Relaxed crystal structures

Fe2TaAl (Fm-3m), relaxed in r2SCAN:
{"group": "Fm-3m", "cell": {"a": 5.865}, "sites": [["Fe", "8c", 0.25, 0.25, 0.25], ["Ta", "4a", 0, 0, 0], ["Al", "4b", 0.5, 0.5, 0.5]]}

Fe2TiGe (Fm-3m), relaxed in r2SCAN:
{"group": "Fm-3m", "cell": {"a": 5.735}, "sites": [["Fe", "8c", 0.25, 0.25, 0.25], ["Ti", "4a", 0, 0, 0], ["Ge", "4b", 0.5, 0.5, 0.5]]}

ScFe2P (Fm-3m), relaxed in r2SCAN:
{"group": "Fm-3m", "cell": {"a": 5.699}, "sites": [["Fe", "8c", 0.25, 0.25, 0.25], ["Sc", "4a", 0, 0, 0], ["P", "4b", 0.5, 0.5, 0.5]]}

Fe2BP (P21), relaxed in r2SCAN:
{"group": "P2_1", "cell": {"a": 4.147, "b": 4.183, "c": 4.385, "beta": 92.46}, "sites": [["Fe", "2a", 0.1252, 0.137, 0.8628], ["Fe", "2a", 0.3628, 0.883, 0.384], ["B", "2a", 0.8588, 0.8523, 0.5579], ["P", "2a", 0.6775, 0.1606, 0.108]]}

Fe2BP (P21), no spin, relaxed in r2SCAN:
{"group": "P2_1", "cell": {"a": 4.197, "b": 4.209, "c": 4.174, "beta": 91.15}, "sites": [["Fe", "2a", 0.123, 0.137, 0.867], ["Fe", "2a", 0.3719, 0.8834, 0.3792], ["B", "2a", 0.8425, 0.8404, 0.5709], ["P", "2a", 0.6753, 0.1704, 0.1032]]}

Fe2TiSi (Cmcm), relaxed in r2SCAN:
{"group": "Cmcm", "cell": {"a": 5.599, "b": 8.083, "c": 3.999}, "sites": [["Fe", "8g", 0.2552, 0.1205, 0.25], ["Ti", "4c", 0, 0.8676, 0.25], ["Si", "4c", 0, 0.3712, 0.25]]}

Fe2TiSi (Pnma), relaxed in r2SCAN:
{"group": "Pnma", "cell": {"a": 6.734, "b": 6.629, "c": 4.729}, "sites": [["Fe", "8d", 0.1818, 0.0608, 0.5807], ["Ti", "4c", 0.0361, 0.25, 0.1227], ["Si", "4c", 0.3855, 0.25, 0.8766]]}
